Relaxed structures from a DFT study of these cases:
- tricarbonyl(2,3-dimethylbutadiene)ruthenium adsorbed on a full inhibitor layer of trimethoxy(propyl)silane (bound by Si(nPr)(OMe)3 + H* → SiC5H13O2* + CH4O; 2.8 per nm²) on amorphous SiO2 with 4.1 OH per nm²
- the reaction [C5H13O2Si]* + Ru(dmbd)(CO)3 → [C5H13O2Si]Ru(dmbd)(CO)2* + CO (Ru(dmbd)(CO)3 = tricarbonyl(2,3-dimethylbutadiene)ruthenium) at a full inhibitor layer of trimethoxy(propyl)silane (bound by Si(nPr)(OMe)3 + H* → SiC5H13O2* + CH4O; 2.8 per nm²) on amorphous SiO2 with 4.1 OH per nm²
- the reaction Ru(dmbd)(CO)3 → Ru(dmbd)(CO)2* + CO (Ru(dmbd)(CO)3 = tricarbonyl(2,3-dimethylbutadiene)ruthenium) at a full inhibitor layer of trimethoxy(propyl)silane (bound by Si(nPr)(OMe)3 + H* → SiC5H13O2* + CH4O; 2.8 per nm²) on amorphous SiO2 with 4.1 OH per nm²
- the reaction O-H* + Ru(dmbd)(CO)3 → O-Ru(CO)3(dmbd·H)* (Ru(dmbd)(CO)3 = tricarbonyl(2,3-dimethylbutadiene)ruthenium) at a full inhibitor layer of trimethoxy(propyl)silane (bound by Si(nPr)(OMe)3 + H* → SiC5H13O2* + CH4O; 2.8 per nm²) on amorphous SiO2 with 4.1 OH per nm²
- tricarbonyl(2,3-dimethylbutadiene)ruthenium adsorbed on a full inhibitor layer of trimethoxy(propyl)silane (bound by Si(nPr)(OMe)3 + H* → SiC5H13O2* + CH4O; 2.8 per nm²), less one molecule per cell, on amorphous SiO2 with 4.1 OH per nm²
- the reaction [C5H13O2Si]* + Ru(dmbd)(CO)3 → [C5H13O2Si]Ru(dmbd)(CO)2* + CO (Ru(dmbd)(CO)3 = tricarbonyl(2,3-dimethylbutadiene)ruthenium) at a full inhibitor layer of trimethoxy(propyl)silane (bound by Si(nPr)(OMe)3 + H* → SiC5H13O2* + CH4O; 2.8 per nm²), less one molecule per cell, on amorphous SiO2 with 4.1 OH per nm²
- the reaction O-H* + Ru(dmbd)(CO)3 → O-Ru(CO)3(dmbd·H)* (Ru(dmbd)(CO)3 = tricarbonyl(2,3-dimethylbutadiene)ruthenium) at a full inhibitor layer of trimethoxy(propyl)silane (bound by Si(nPr)(OMe)3 + H* → SiC5H13O2* + CH4O; 2.8 per nm²), less one molecule per cell, on amorphous SiO2 with 4.1 OH per nm²
- the reaction Ru(dmbd)(CO)3 → Ru(dmbd)(CO)2* + CO (Ru(dmbd)(CO)3 = tricarbonyl(2,3-dimethylbutadiene)ruthenium) at a full inhibitor layer of trimethoxy(propyl)silane (bound by Si(nPr)(OMe)3 + H* → SiC5H13O2* + CH4O; 2.8 per nm²), less one molecule per cell, on amorphous SiO2 with 4.1 OH per nm²

They can include metastable forms and reference structures, such as a clean host or a free molecule. Learned potentials proposed many of the starting structures, and made any amorphous part.

A slab (C15H48O66Si32), relaxed in r2SCAN+rVV10 with the first 34 atoms held:
161
Lattice="12.0481 0 0 -0.1842 12.0409 0 0 0 30" pbc="T T F"
H 6.495 8.504 6
H 1.397 2.37 6.221
H 5.891 4.253 6.189
H 11.44 11.547 6.235
O 0.269 11.591 6.618
O 0.771 2.226 6.933
O 8.161 3.645 7.092
H 10.633 4.226 7.212
Si 6.606 3.958 7.436
Si 6.571 8.685 7.449
Si 0.771 0.764 7.654
O 7.192 10.182 7.744
H 2.94 4.14 7.884
Si 9.444 3.98 8.027
O 5.941 2.668 8.148
O 7.549 7.546 8.092
O 5.076 8.57 8.086
O 2.237 0.405 8.21
O 6.488 5.182 8.481
O 9.145 0.083 8.704
O 11.695 0.874 8.784
O 9.067 5.368 8.81
O 3.884 10.753 8.875
O 9.703 2.679 8.951
Si 7.654 6.183 8.968
Si 7.948 10.878 9.001
Si 3.326 0.06 9.346
Si 10.2 1.178 9.301
Si 4.285 9.267 9.312
O 8.806 9.659 9.647
O 2.968 8.441 9.835
O 6.863 11.426 10.101
O 5.329 9.28 10.562
O 2.308 11.819 10.685
Si 3.027 4.304 9.332
O 3.046 5.898 9.478
O 4.477 1.159 9.662
Si 5.371 2.508 9.667
O 4.388 3.736 9.995
O 1.803 3.622 10.15
O 7.304 6.464 10.518
Si 2.858 7.027 10.587
O 6.557 2.616 10.787
O 10.344 1.081 10.901
Si 9.2 9.465 11.212
O 1.415 6.784 11.29
O 10.679 10.022 11.459
O 11.742 3.262 11.554
O 4.127 7.056 11.611
Si 1.312 3.329 11.668
O 9.021 7.95 11.723
Si 7.115 11.465 11.719
Si 10.492 2.318 11.932
O 9.067 3.149 11.852
Si 4.976 8.419 11.93
O 7.971 0.843 12.041
Si 7.604 2.405 12.008
Si 7.664 7.089 11.96
Si 1.992 0.311 12.118
O 8.173 10.331 12.098
O 1.982 1.942 12.202
O 0.298 11.862 12.311
O 6.413 7.98 12.52
O 1.712 4.578 12.653
Si 1.177 6.122 12.76
Si 11.424 10.626 12.756
O 5.909 11.302 12.792
O 4.011 9.287 12.889
O 7.941 5.948 13.048
O 0.3 9.392 13.242
O 2.738 11.634 13.222
O 10.773 1.802 13.423
O 11.715 6.107 13.356
O 7.076 2.754 13.495
H 9.331 3.876 13.591
O 1.932 7.195 13.737
O 10.372 11.242 13.839
Si 3.337 10.322 13.948
Si 1.129 8.514 14.316
Si 5.929 11.311 14.442
Si 10.308 0.684 14.501
O 9.31 4.236 14.488
Si 8.57 5.678 14.518
O 8.777 1.051 14.855
Si 7.393 1.918 14.887
H 3.148 1.952 14.931
Si 11.272 6.535 14.887
O 9.686 6.816 14.855
O 2.271 9.509 14.864
O 6.261 0.766 14.99
H 4.396 7.492 14.995
O 4.481 10.811 14.956
O 7.007 10.279 15.062
H 1.531 2.647 15.182
O 0.028 7.898 15.326
C 2.298 1.994 15.612
O 7.453 5.6 15.682
H 9.771 9.844 15.744
O 1.811 0.669 15.792
O 11.186 0.791 15.84
O 11.709 5.385 15.93
H 6.989 6.441 15.911
C 4.729 7.622 16.026
H 7.264 3.822 16.071
O 6.133 7.88 16.055
O 7.239 2.855 16.175
Si 6.877 9.315 16.392
H 4.163 8.437 16.48
H 2.636 2.417 16.563
H 4.536 6.7 16.579
Si 0.472 0.308 16.651
O 0.213 10.72 16.74
O 8.341 8.796 16.827
C 9.53 9.583 16.774
H 10.026 2.97 16.992
H 10.341 8.984 17.178
H 1.898 6.539 17.391
H 2.067 10.045 17.403
H 4.972 10.447 17.447
H 9.426 10.5 17.365
H 9.264 4.479 17.527
Si 11.814 5.486 17.566
H 0.689 8.935 17.606
C 1.004 9.978 17.658
C 9.92 3.658 17.831
H 2.129 4.865 17.845
C 5.992 10.197 17.76
H 6.484 11.164 17.926
O 10.908 6.785 17.967
C 1.525 5.753 18.063
H 0.487 2.173 18.215
O 11.21 4.135 18.241
C 0.461 1.084 18.326
H 10.375 0.93 18.602
H 8.994 7.088 18.642
H 9.461 3.142 18.674
H 0.861 10.337 18.683
H 1.382 0.81 18.857
H 5.569 8.388 18.874
C 9.993 6.915 19.045
H 3.346 7.573 19.142
C 5.963 9.393 19.066
C 11.284 0.698 19.166
H 11.08 11.654 19.323
H 6.987 9.245 19.424
C 1.722 6.198 19.516
H 3.879 5.943 19.554
H 9.984 6.024 19.678
H 10.279 7.776 19.653
C 3.133 6.71 19.778
H 1.004 6.99 19.755
H 4.09 10.181 19.817
C 5.126 10.064 20.147
H 1.493 5.366 20.189
H 11.25 2.495 20.365
H 5.511 11.061 20.373
C 11.25 1.413 20.51
H 3.269 7.021 20.816
H 10.365 1.143 21.09
H 0.083 1.16 21.106
H 5.12 9.485 21.072

A slab (C24H58O69RuSi32), relaxed in r2SCAN+rVV10 with the first 34 atoms held:
184
Lattice="12.0481 0 0 -0.1842 12.0409 0 0 0 35" pbc="T T F"
H 6.495 8.504 6
H 1.397 2.37 6.221
H 5.891 4.253 6.189
H 11.44 11.547 6.236
O 0.269 11.591 6.618
O 0.771 2.226 6.933
O 8.161 3.645 7.092
H 10.633 4.226 7.212
Si 6.606 3.958 7.436
Si 6.571 8.685 7.449
Si 0.771 0.764 7.654
O 7.192 10.182 7.743
H 2.94 4.14 7.884
Si 9.444 3.98 8.027
O 5.941 2.668 8.147
O 7.549 7.546 8.092
O 5.076 8.57 8.086
O 2.237 0.405 8.21
O 6.488 5.182 8.481
O 9.145 0.083 8.704
O 11.695 0.874 8.784
O 9.067 5.368 8.81
O 3.884 10.753 8.875
O 9.703 2.679 8.951
Si 7.654 6.183 8.968
Si 7.948 10.878 9.001
Si 3.326 0.06 9.346
Si 10.2 1.178 9.301
Si 4.285 9.267 9.312
O 8.806 9.659 9.647
O 2.968 8.441 9.835
O 6.863 11.426 10.101
O 5.329 9.28 10.562
O 2.308 11.819 10.685
Si 3.017 4.304 9.329
O 3.023 5.899 9.474
O 4.473 1.162 9.663
Si 5.365 2.515 9.667
O 4.378 3.742 9.99
O 1.794 3.615 10.143
O 7.292 6.48 10.509
Si 2.851 7.026 10.587
O 6.539 2.632 10.797
O 10.326 1.086 10.903
Si 9.203 9.471 11.213
O 1.41 6.785 11.298
O 11.732 3.26 11.546
O 10.682 10.023 11.472
O 4.129 7.045 11.598
Si 1.303 3.326 11.66
O 9.01 7.96 11.728
Si 7.114 11.469 11.716
O 9.043 3.161 11.844
Si 10.466 2.335 11.922
Si 4.969 8.412 11.922
Si 7.578 2.427 12.028
Si 7.657 7.088 11.956
Si 1.991 0.312 12.118
O 7.928 0.858 12.056
O 8.192 10.355 12.099
O 1.984 1.944 12.201
O 0.292 11.877 12.301
O 6.404 7.978 12.529
O 1.706 4.571 12.647
Si 1.172 6.114 12.764
Si 11.421 10.645 12.766
O 5.904 11.243 12.772
O 3.971 9.279 12.855
O 7.946 5.923 13.009
O 0.303 9.415 13.256
O 2.707 11.637 13.26
O 10.738 1.833 13.418
O 11.713 6.092 13.367
O 7.062 2.789 13.515
H 9.3 3.872 13.664
O 1.925 7.187 13.743
Si 3.329 10.3 13.939
O 10.385 11.277 13.854
Si 1.123 8.508 14.315
Si 5.923 11.309 14.416
Si 10.267 0.718 14.494
Si 8.515 5.699 14.517
O 9.243 4.25 14.551
O 8.724 1.038 14.822
O 4.391 4.696 14.756
O 9.66 6.83 14.818
O 6.179 0.789 14.893
Si 7.35 1.929 14.914
H 0.726 2.749 14.924
Si 11.242 6.539 14.884
O 2.275 9.489 14.874
O 4.497 10.753 14.936
H 2.332 1.986 15.078
H 4.62 7.708 15.057
O 7.043 10.367 15.104
O 0.011 7.899 15.316
H 9.756 9.335 15.372
C 1.593 2.621 15.578
O 7.357 5.778 15.626
C 4.818 4.205 15.685
O 11.118 0.899 15.835
H 2.027 3.607 15.753
H 7.053 6.675 15.897
O 11.654 5.405 15.956
C 4.851 7.82 16.118
O 7.21 2.771 16.24
O 6.243 8.063 16.297
C 9.677 9.611 16.42
H 4.247 8.628 16.533
Si 6.978 9.524 16.515
H 9.719 10.698 16.51
H 4.599 6.889 16.629
O 0.747 11.407 16.73
O 1.211 2.077 16.835
O 3.939 0.732 16.919
Si 0.198 0.808 17.002
C 4.559 1.687 17.014
H 9.89 2.784 17.028
O 8.467 9.107 16.98
H 10.508 9.169 16.966
H 2.129 7.19 17.081
H 9.136 4.363 17.206
Ru 5.51 3.223 17.309
H 2.173 10.046 17.257
Si 11.587 5.472 17.593
H 5.063 10.625 17.595
C 9.716 3.601 17.728
H 7.009 4.545 17.726
C 1.494 10.749 17.741
O 10.586 6.748 17.852
C 6.11 10.448 17.865
H 1.86 4.94 18.008
H 6.564 11.444 17.96
H 9.486 0.461 18.105
C 1.799 7.113 18.123
O 10.96 4.112 18.213
H 1.029 7.882 18.236
H 2.088 11.449 18.337
C 1.192 5.727 18.364
H 5.889 5.809 18.406
H 7.622 5.951 18.438
H 0.826 10.195 18.409
H 7.428 1.983 18.525
H 9.141 3.24 18.582
C 4.192 3.624 18.577
C 6.804 5.233 18.576
C 11.518 0.898 18.702
H 10.157 11.115 18.741
C 10.192 0.15 18.884
H 11.39 1.958 18.941
H 3.374 8.417 18.878
C 6.482 2.308 18.97
H 3.766 6.696 18.951
H 9.392 7.89 19.041
C 10.217 7.183 19.148
C 2.958 7.424 19.062
H 5.794 8.689 19.085
C 6.191 9.704 19.206
H 5.97 1.415 19.336
H 0.207 0.522 19.423
O 3.447 3.753 19.437
H 1.084 5.546 19.441
H 7.242 9.581 19.489
H 11.053 7.686 19.649
H 9.897 6.341 19.773
C 6.833 4.594 19.935
C 6.668 3.27 20.113
H 2.631 7.385 20.104
H 4.383 10.546 20.056
C 9.569 0.398 20.251
C 5.435 10.413 20.322
H 9.389 1.465 20.404
H 8.43 11.917 20.357
H 5.855 11.405 20.507
H 7.919 6.183 20.888
C 6.995 5.612 21.024
H 6.179 6.344 20.973
H 10.23 0.057 21.052
H 5.477 9.851 21.258
H 7.25 1.735 21.489
C 6.599 2.612 21.462
H 5.581 2.249 21.643
H 7.002 5.191 22.026
H 6.872 3.265 22.288

A slab (C15H48O66Si32), relaxed in r2SCAN+rVV10 with the first 34 atoms held:
161
Lattice="12.0481 0 0 -0.1842 12.0409 0 0 0 30" pbc="T T F"
H 6.495 8.504 6
H 1.397 2.37 6.221
H 5.891 4.253 6.189
H 11.44 11.547 6.235
O 0.269 11.591 6.618
O 0.771 2.226 6.933
O 8.161 3.645 7.092
H 10.633 4.226 7.212
Si 6.606 3.958 7.436
Si 6.571 8.685 7.449
Si 0.771 0.764 7.654
O 7.192 10.182 7.744
H 2.94 4.14 7.884
Si 9.444 3.98 8.027
O 5.941 2.668 8.148
O 7.549 7.546 8.092
O 5.076 8.57 8.086
O 2.237 0.405 8.21
O 6.488 5.182 8.481
O 9.145 0.083 8.704
O 11.695 0.874 8.784
O 9.067 5.368 8.81
O 3.884 10.753 8.875
O 9.703 2.679 8.951
Si 7.654 6.183 8.968
Si 7.948 10.878 9.001
Si 3.326 0.06 9.346
Si 10.2 1.178 9.301
Si 4.285 9.267 9.312
O 8.806 9.659 9.647
O 2.968 8.441 9.835
O 6.863 11.426 10.101
O 5.329 9.28 10.562
O 2.308 11.819 10.685
Si 3.014 4.304 9.326
O 3.023 5.899 9.47
O 4.468 1.163 9.658
Si 5.357 2.514 9.658
O 4.374 3.742 9.989
O 1.79 3.61 10.134
O 7.322 6.459 10.522
Si 2.846 7.026 10.582
O 6.538 2.62 10.765
O 10.355 1.107 10.905
Si 9.19 9.486 11.221
O 1.399 6.779 11.283
O 10.655 10.064 11.503
O 11.732 3.303 11.551
O 4.121 7.045 11.6
O 9.029 3.192 11.746
Si 1.305 3.333 11.655
O 9.026 7.969 11.731
Si 7.109 11.493 11.718
Si 10.446 2.388 11.896
Si 4.987 8.399 11.92
O 7.959 0.874 12.041
Si 7.594 2.445 11.979
Si 7.692 7.072 11.967
Si 1.988 0.312 12.116
O 8.153 10.345 12.102
O 1.968 1.943 12.196
O 0.297 11.869 12.34
O 6.417 7.94 12.52
O 1.741 4.579 12.632
Si 1.192 6.115 12.758
Si 11.38 10.677 12.811
O 5.89 11.321 12.776
O 4.022 9.276 12.876
O 8.035 5.931 13.037
O 2.725 11.63 13.233
O 10.693 1.929 13.42
O 7.026 2.811 13.445
O 11.757 6.042 13.421
O 0.193 9.416 13.355
O 1.929 7.23 13.7
Si 3.347 10.306 13.93
O 10.337 11.363 13.861
H 10.054 3.873 14.234
Si 1.116 8.517 14.332
Si 5.912 11.356 14.424
Si 10.234 0.804 14.501
Si 8.608 5.627 14.523
O 9.226 4.134 14.645
O 8.693 1.128 14.848
Si 7.302 1.992 14.847
O 6.182 0.823 14.939
O 9.749 6.731 14.892
H 4.441 7.65 14.91
O 2.272 9.511 14.852
O 4.483 10.801 14.944
Si 11.338 6.472 14.963
H 1.556 2.427 15.121
O 7.026 10.372 15.06
H 9.793 9.277 15.3
H 2.512 0.954 15.437
O 0.099 7.83 15.388
O 7.426 5.616 15.623
O 11.101 1.018 15.828
H 6.995 6.483 15.815
C 2.135 1.883 15.874
C 4.806 7.647 15.938
H 7.142 3.881 16.046
O 11.753 5.282 15.972
O 6.203 7.938 15.964
O 7.056 2.916 16.131
H 2.989 2.493 16.171
C 9.614 9.512 16.348
H 4.659 6.653 16.358
Si 6.918 9.371 16.363
H 4.235 8.372 16.522
H 9.578 10.596 16.464
O 0.328 11.117 16.655
O 8.405 8.907 16.795
H 10.431 9.11 16.945
Si 0.072 0.611 17.034
O 1.345 1.628 17.031
H 2.279 6.442 16.953
H 9.478 2.969 17.054
H 0.883 9.261 17.301
H 4.993 10.437 17.452
H 2.138 10.507 17.476
H 8.937 4.58 17.555
Si 11.721 5.238 17.624
C 1.065 10.303 17.557
H 1.706 4.029 17.829
C 6.012 10.178 17.762
C 9.496 3.693 17.866
C 2.388 6.096 17.988
O 11.015 6.678 17.961
H 6.503 11.138 17.971
H 9.294 0.35 18.099
H 3.404 5.698 18.068
O 10.844 4.007 18.208
C 1.38 4.976 18.273
H 0.752 10.462 18.595
C 11.331 0.747 18.699
H 9.01 3.261 18.743
H 2.928 8.085 18.696
H 9.957 10.977 18.688
H 9.474 7.676 18.847
H 5.534 8.346 18.815
C 10 0.007 18.865
H 11.2 1.816 18.898
C 2.239 7.274 18.943
H 1.224 7.675 18.914
C 5.975 9.326 19.037
C 10.299 7.023 19.136
H 1.326 4.784 19.351
H 6.999 9.124 19.368
H 0 0.399 19.452
H 9.897 6.138 19.637
H 10.952 7.555 19.835
H 4.153 10.168 19.856
H 2.446 6.964 19.971
C 9.385 0.207 20.245
C 5.188 9.991 20.159
H 8.244 11.729 20.336
H 9.214 1.267 20.447
H 5.623 10.959 20.418
H 9.865 11.867 21.024
H 5.174 9.375 21.061

A slab (C15H48O66Si32), relaxed in r2SCAN+rVV10 with the first 34 atoms held:
161
Lattice="12.0481 0 0 -0.1842 12.0409 0 0 0 30" pbc="T T F"
H 6.495 8.504 6
H 1.397 2.37 6.221
H 5.891 4.253 6.189
H 11.44 11.547 6.235
O 0.269 11.591 6.618
O 0.771 2.226 6.933
O 8.161 3.645 7.092
H 10.633 4.226 7.212
Si 6.606 3.958 7.436
Si 6.571 8.685 7.449
Si 0.771 0.764 7.654
O 7.192 10.182 7.744
H 2.94 4.14 7.884
Si 9.444 3.98 8.027
O 5.941 2.668 8.148
O 7.549 7.546 8.092
O 5.076 8.57 8.086
O 2.237 0.405 8.21
O 6.488 5.182 8.481
O 9.145 0.083 8.704
O 11.695 0.874 8.784
O 9.067 5.368 8.81
O 3.884 10.753 8.875
O 9.703 2.679 8.951
Si 7.654 6.183 8.968
Si 7.948 10.878 9.001
Si 3.326 0.06 9.346
Si 10.2 1.178 9.301
Si 4.285 9.267 9.312
O 8.806 9.659 9.647
O 2.968 8.441 9.835
O 6.863 11.426 10.101
O 5.329 9.28 10.562
O 2.308 11.819 10.685
Si 3.017 4.306 9.329
O 3.029 5.9 9.478
O 4.47 1.162 9.659
Si 5.361 2.512 9.662
O 4.377 3.739 9.991
O 1.791 3.621 10.141
O 7.32 6.46 10.522
Si 2.851 7.029 10.588
O 6.539 2.616 10.778
O 10.359 1.1 10.904
Si 9.198 9.479 11.215
O 1.406 6.787 11.298
O 10.668 10.055 11.472
O 11.734 3.3 11.561
O 4.123 7.052 11.609
Si 1.307 3.337 11.661
O 9.031 7.963 11.728
Si 7.117 11.484 11.719
O 9.039 3.181 11.761
Si 10.455 2.373 11.902
Si 4.988 8.407 11.926
O 7.968 0.864 12.043
Si 7.601 2.435 11.989
Si 7.691 7.074 11.966
Si 1.997 0.316 12.118
O 8.167 10.341 12.099
O 1.974 1.948 12.197
O 0.306 11.87 12.341
O 6.421 7.946 12.521
O 1.735 4.581 12.646
Si 1.192 6.12 12.769
Si 11.397 10.661 12.78
O 5.908 11.309 12.786
O 4.026 9.281 12.888
O 8.025 5.93 13.037
O 2.762 11.643 13.209
O 0.227 9.405 13.301
O 10.712 1.901 13.421
O 11.749 6.058 13.419
O 7.053 2.788 13.466
O 1.928 7.223 13.727
O 10.341 11.319 13.836
Si 3.351 10.326 13.935
H 10.035 3.89 14.157
Si 1.12 8.532 14.325
Si 5.931 11.332 14.434
Si 10.269 0.76 14.494
Si 8.605 5.635 14.521
O 9.255 4.154 14.648
H 4.423 7.689 14.844
O 2.269 9.53 14.849
O 8.743 1.112 14.878
H 3.235 1.85 14.871
Si 7.346 1.967 14.865
Si 11.319 6.514 14.949
O 9.731 6.757 14.882
O 6.231 0.794 14.96
O 4.492 10.805 14.95
O 7.027 10.326 15.07
H 1.727 2.713 15.25
O 0.066 7.88 15.368
C 2.43 1.947 15.599
O 7.43 5.596 15.629
O 1.798 0.679 15.725
O 11.175 0.9 15.814
H 6.975 6.452 15.819
H 9.808 9.886 15.765
C 4.756 7.64 15.88
O 11.752 5.355 15.988
O 6.157 7.89 15.962
O 7.109 2.895 16.149
H 7.177 3.861 16.052
H 4.569 6.635 16.258
Si 6.907 9.306 16.357
H 4.186 8.357 16.475
Si 0.458 0.378 16.604
H 2.862 2.262 16.553
O 8.371 8.751 16.744
O 0.146 10.793 16.694
C 9.561 9.533 16.765
H 9.567 2.963 17.07
H 10.368 8.896 17.118
H 2.175 6.868 17.225
H 2.017 10.192 17.395
H 9.459 10.395 17.435
H 5.056 10.522 17.357
H 0.706 8.994 17.473
H 1.891 4.293 17.615
H 9.038 4.583 17.553
Si 11.766 5.288 17.631
C 0.951 10.047 17.6
C 6.009 10.15 17.748
C 9.593 3.697 17.873
H 6.576 11.051 18.02
O 11.041 6.696 18.056
H 0.574 2.233 18.183
O 10.947 4.01 18.202
C 1.456 5.086 18.235
H 3.391 6.046 18.179
C 2.337 6.343 18.174
C 0.503 1.145 18.283
H 10.416 1.106 18.588
H 0.743 10.333 18.636
H 5.293 8.344 18.712
H 1.417 0.824 18.798
H 9.113 3.28 18.761
C 5.771 9.289 18.998
C 11.318 0.807 19.131
H 7.762 8.447 19.159
H 1.443 4.686 19.255
H 9.433 6.432 19.339
C 10.413 6.914 19.31
C 2.093 7.296 19.337
H 2.718 8.188 19.258
H 11.058 11.763 19.261
H 1.052 7.619 19.374
H 10.277 7.989 19.439
H 5.058 9.799 19.655
C 7.046 8.99 19.776
H 11.018 6.534 20.14
H 7.526 9.918 20.101
H 2.327 6.81 20.288
H 11.366 2.573 20.371
C 11.341 1.488 20.493
H 6.837 8.393 20.666
H 0.179 1.193 21.061
H 10.462 1.232 21.088

A slab (C23H58O68RuSi32), relaxed in r2SCAN+rVV10 with the first 34 atoms held:
182
Lattice="12.0481 0 0 -0.1842 12.0409 0 0 0 35" pbc="T T F"
H 6.495 8.504 6
H 1.397 2.37 6.221
H 5.891 4.253 6.189
H 11.44 11.547 6.236
O 0.269 11.591 6.618
O 0.771 2.226 6.933
O 8.161 3.645 7.092
H 10.633 4.226 7.212
Si 6.606 3.958 7.436
Si 6.571 8.685 7.449
Si 0.771 0.764 7.654
O 7.192 10.182 7.743
H 2.94 4.14 7.884
Si 9.444 3.98 8.027
O 5.941 2.668 8.147
O 7.549 7.546 8.092
O 5.076 8.57 8.086
O 2.237 0.405 8.21
O 6.488 5.182 8.481
O 9.145 0.083 8.704
O 11.695 0.874 8.784
O 9.067 5.368 8.81
O 3.884 10.753 8.875
O 9.703 2.679 8.951
Si 7.654 6.183 8.968
Si 7.948 10.878 9.001
Si 3.326 0.06 9.346
Si 10.2 1.178 9.301
Si 4.285 9.267 9.312
O 8.806 9.659 9.647
O 2.968 8.441 9.835
O 6.863 11.426 10.101
O 5.329 9.28 10.562
O 2.308 11.819 10.685
Si 3.015 4.303 9.324
O 3.051 5.898 9.453
O 4.471 1.158 9.658
Si 5.356 2.511 9.657
O 4.37 3.733 9.993
O 1.784 3.621 10.132
O 7.322 6.462 10.519
Si 2.86 7.02 10.568
O 6.536 2.617 10.766
O 10.349 1.107 10.907
O 1.405 6.763 11.244
Si 9.191 9.487 11.221
O 10.652 10.077 11.5
O 11.733 3.29 11.563
O 4.128 7.041 11.594
O 9.023 3.187 11.749
Si 1.306 3.331 11.654
O 9.032 7.97 11.731
Si 7.102 11.488 11.722
Si 10.441 2.383 11.906
Si 4.993 8.394 11.919
Si 7.589 2.444 11.979
Si 7.699 7.07 11.963
Si 1.99 0.309 12.118
O 7.947 0.872 12.056
O 8.149 10.341 12.102
O 1.977 1.942 12.19
O 0.297 11.876 12.356
O 6.424 7.933 12.517
O 1.741 4.578 12.627
Si 1.188 6.116 12.721
Si 11.371 10.685 12.814
O 5.892 11.315 12.792
O 4.031 9.273 12.874
O 8.048 5.914 13.015
O 2.732 11.623 13.229
O 11.74 6.068 13.347
O 10.675 1.921 13.432
O 7.008 2.815 13.446
O 0.177 9.421 13.358
O 1.924 7.232 13.662
Si 3.348 10.296 13.93
O 10.312 11.366 13.853
Si 1.111 8.508 14.314
H 10.102 3.83 14.362
Si 5.902 11.344 14.442
Si 10.209 0.798 14.512
Si 8.626 5.589 14.493
O 9.212 4.082 14.618
Si 7.271 1.982 14.833
H 4.437 7.54 14.792
O 2.27 9.494 14.836
O 6.154 0.826 14.942
O 8.667 1.147 14.871
Si 11.355 6.444 14.911
O 9.762 6.68 14.881
H 1.188 2.475 14.977
O 4.475 10.786 14.956
O 7.024 10.39 15.097
H 2.396 1.167 15.152
H 9.864 9.272 15.248
O 0.101 7.801 15.361
C 1.931 2.026 15.645
O 7.428 5.553 15.578
H 2.71 2.764 15.848
O 11.814 5.213 15.845
H 6.985 6.422 15.757
C 4.841 7.546 15.805
O 6.23 7.876 15.776
O 11.048 0.993 15.854
H 7.18 3.923 15.961
O 6.972 2.967 16.107
H 4.737 6.548 16.231
Si 6.935 9.273 16.31
C 9.632 9.455 16.295
H 4.273 8.253 16.413
H 9.549 10.533 16.453
O 0.342 11.106 16.579
O 8.434 8.786 16.66
H 2.317 6.454 16.769
O 1.338 1.651 16.881
H 10.438 9.061 16.91
Si 0.103 0.595 16.993
H 5.145 0.852 17.239
H 9.501 2.721 17.233
H 0.774 9.225 17.261
H 2.136 10.364 17.312
H 9.15 4.453 17.398
Si 11.845 5.13 17.5
C 1.06 10.256 17.467
H 5.021 10.151 17.611
H 3.622 1.601 17.679
H 1.884 3.997 17.678
H 3.507 5.725 17.826
C 2.477 6.095 17.794
C 6.063 9.882 17.821
C 9.648 3.599 17.864
O 11.073 6.523 17.878
C 4.665 1.496 17.993
O 11.039 3.83 18.038
Ru 5.747 3.342 18.062
C 1.522 4.939 18.107
H 9.425 0.165 18.183
H 6.537 10.814 18.158
C 6.773 4.902 18.462
H 2.996 8.085 18.518
H 0.831 10.476 18.515
H 5.648 7.903 18.601
C 11.461 0.678 18.703
H 10.203 10.836 18.691
H 9.196 3.422 18.841
C 2.341 7.249 18.778
H 1.315 7.623 18.804
H 11.279 1.731 18.934
H 7.477 1.777 18.901
H 9.622 7.507 18.921
C 6.149 8.82 18.93
C 10.003 11.891 18.908
O 7.322 5.787 18.961
C 10.47 6.852 19.123
H 7.196 8.539 19.075
H 3.331 11.184 19.065
H 1.499 4.759 19.187
C 4.559 3.853 19.313
H 0.184 0.355 19.413
C 4.738 0.874 19.358
C 6.707 2.246 19.54
H 10.104 5.961 19.639
H 2.67 0.541 19.694
H 2.605 6.92 19.786
H 11.188 7.368 19.767
C 3.427 12.023 19.761
C 5.764 1.252 20.14
O 3.835 4.175 20.156
H 4.482 9.442 20.171
H 7.211 2.85 20.298
C 5.555 9.266 20.258
C 9.436 12.012 20.316
H 8.526 11.418 20.427
H 9.374 1.01 20.55
H 6.014 10.197 20.596
H 3.517 11.621 20.769
H 5.709 8.507 21.027
H 10.158 11.667 21.059
C 6.017 0.849 21.559
H 7.027 0.451 21.691
H 5.313 0.1 21.918
H 5.943 1.722 22.218
